Relaxed structures: P4/nmm NdSF(001) on Pm-3m BaSnO3(110)

3 cells of NdSF(001) on 2 of BaSnO3(110), with [100] along [001]; the film is strained by +4.9% and −1.1% in the plane and −1.9% along its normal. The learned potential PET-MAD placed the film on the substrate, for up to three pairs of terminations. DFT then relaxed up to 6 Å on each side of the interface, with the rest of the substrate held and the rest of the film rigid, and the same atoms of each slab alone.

The interface (14 Ba, 18 F, 18 Nd, 42 O, 18 S and 14 Sn atoms), relaxed in r2SCAN+rVV10:
124
Lattice="4.1233 0 0 0 11.6624 0 0 0 53.76" pbc="T T F"
O 2.063 4.471 6.631
O 2.063 10.302 6.631
Ba 0.001 5.684 7.64
Ba 0.001 11.515 7.64
O 0.001 2.621 7.783
O 0.001 8.452 7.783
Sn 2.063 2.974 7.88
Sn 2.063 8.805 7.88
O 2.062 1.304 9.079
O 2.062 7.136 9.079
O 2.058 4.23 9.451
O 2.058 10.061 9.451
O 4.123 0.017 10.71
Sn 2.061 5.826 10.714
O 4.123 5.848 10.71
Sn 2.061 11.657 10.714
Ba 4.121 2.889 10.761
Ba 4.121 8.72 10.761
O 2.062 1.458 12.183
O 2.062 4.373 12.183
O 2.062 7.289 12.183
O 2.062 10.205 12.183
Ba 0 0 13.641
O 0 2.916 13.641
Sn 2.062 2.916 13.641
Ba 0 5.831 13.641
O 0 8.747 13.641
Sn 2.062 8.747 13.641
O 2.062 1.458 15.099
O 2.062 4.373 15.099
O 2.062 7.289 15.099
O 2.062 10.205 15.099
O 0 0 16.557
Sn 2.062 0 16.557
Ba 0 2.916 16.557
O 0 5.831 16.557
Sn 2.062 5.831 16.557
Ba 0 8.747 16.557
O 2.062 1.458 18.015
O 2.062 4.373 18.015
O 2.062 7.289 18.015
O 2.062 10.205 18.015
Ba 0 0 19.472
O 0 2.916 19.472
Sn 2.062 2.916 19.472
Ba 0 5.831 19.472
O 0 8.747 19.472
Sn 2.062 8.747 19.472
O 2.062 1.458 20.93
O 2.062 4.373 20.93
O 2.062 7.289 20.93
O 2.062 10.205 20.93
O 0 0.007 22.347
Ba 0 2.913 22.32
O 0 5.867 22.394
Sn 2.062 5.852 22.429
Ba 0 8.73 22.391
Sn 2.062 11.64 22.364
O 2.062 10.105 23.709
O 2.061 4.355 23.799
O 2.061 1.293 23.934
O 2.061 7.14 24.135
O 4.123 2.779 25.005
Sn 2.061 2.865 25.163
O 0 8.658 25.156
Sn 2.061 8.869 25.309
Ba 4.123 11.578 25.314
Ba 4.123 5.634 25.483
O 2.06 10.43 26.562
O 2.06 3.929 26.76
S 4.12 1.21 28.108
S 4.12 8.751 28.344
S 4.12 5.306 28.526
Nd 2.059 10.843 28.925
Nd 2.058 3.237 28.997
Nd 2.058 7.061 29.528
F 2.058 1.194 30.549
F 4.12 10.931 30.647
F 4.12 3.121 30.67
F 2.058 9.099 30.722
F 2.058 5.017 30.769
F 4.12 7.079 30.927
Nd 4.12 1.204 32.153
Nd 4.12 5.047 32.302
Nd 4.12 9.056 32.309
S 2.058 3.159 33.077
S 2.058 7.046 33.077
S 2.058 10.934 33.077
S 4.12 1.215 35.134
S 4.12 5.103 35.134
S 4.12 8.99 35.134
Nd 2.058 3.159 35.942
Nd 2.058 7.047 35.942
Nd 2.058 10.934 35.942
F 2.058 1.215 37.482
F 4.119 3.159 37.493
F 2.058 5.103 37.482
F 4.119 7.047 37.493
F 2.058 8.99 37.482
F 4.119 10.934 37.493
Nd 4.12 1.216 39.033
Nd 4.12 5.103 39.033
Nd 4.12 8.99 39.033
S 2.058 3.159 39.842
S 2.058 7.046 39.842
S 2.058 10.934 39.842
S 4.12 1.215 41.899
S 4.12 5.103 41.899
S 4.12 8.99 41.899
Nd 2.058 3.158 42.751
Nd 2.058 7.045 42.751
Nd 2.058 10.933 42.751
F 2.064 1.212 44.35
F 2.064 5.099 44.35
F 2.064 8.987 44.35
F 0.005 3.154 44.389
F 0.005 7.042 44.389
F 0.005 10.929 44.389
Nd 0.006 1.209 46.005
Nd 0.006 5.097 46.005
Nd 0.006 8.984 46.005
S 2.065 3.158 46.912
S 2.065 7.045 46.912
S 2.065 10.933 46.912

The strained slab of P4/nmm NdSF(001) alone (18 F, 18 Nd and 18 S atoms), relaxed in r2SCAN+rVV10:
54
Lattice="4.1233 0 0 0 11.6624 0 0 0 32" pbc="T T F"
S 4.115 1.193 6.771
S 4.115 5.08 6.771
S 4.115 8.968 6.77
Nd 2.054 3.137 7.671
Nd 2.054 7.024 7.671
Nd 2.054 10.911 7.671
F 2.054 1.193 9.197
F 2.054 5.08 9.197
F 2.054 8.968 9.197
F 4.116 3.138 9.257
F 4.116 7.026 9.257
F 4.116 10.913 9.257
Nd 4.116 1.195 10.772
Nd 4.116 5.082 10.772
Nd 4.116 8.97 10.772
S 2.054 3.139 11.589
S 2.054 7.026 11.589
S 2.054 10.914 11.589
S 4.116 1.195 13.647
S 4.116 5.083 13.647
S 4.116 8.97 13.647
Nd 2.055 3.139 14.455
Nd 2.055 7.027 14.455
Nd 2.055 10.914 14.455
F 2.054 1.195 15.995
F 4.116 3.139 16.006
F 2.054 5.083 15.995
F 4.116 7.027 16.006
F 2.054 8.97 15.995
F 4.116 10.914 16.006
Nd 4.116 1.195 17.546
Nd 4.116 5.083 17.546
Nd 4.116 8.97 17.546
S 2.054 3.139 18.355
S 2.054 7.026 18.355
S 2.054 10.914 18.355
S 4.116 1.195 20.412
S 4.116 5.083 20.412
S 4.116 8.97 20.412
Nd 2.054 3.138 21.264
Nd 2.054 7.025 21.264
Nd 2.054 10.913 21.264
F 2.06 1.192 22.863
F 0.001 3.134 22.902
F 2.06 5.079 22.863
F 0.001 7.022 22.902
F 2.06 8.967 22.863
F 0.001 10.909 22.902
Nd 0.002 1.189 24.518
Nd 0.002 5.076 24.518
Nd 0.002 8.964 24.518
S 2.062 3.138 25.425
S 2.062 7.025 25.425
S 2.062 10.913 25.425
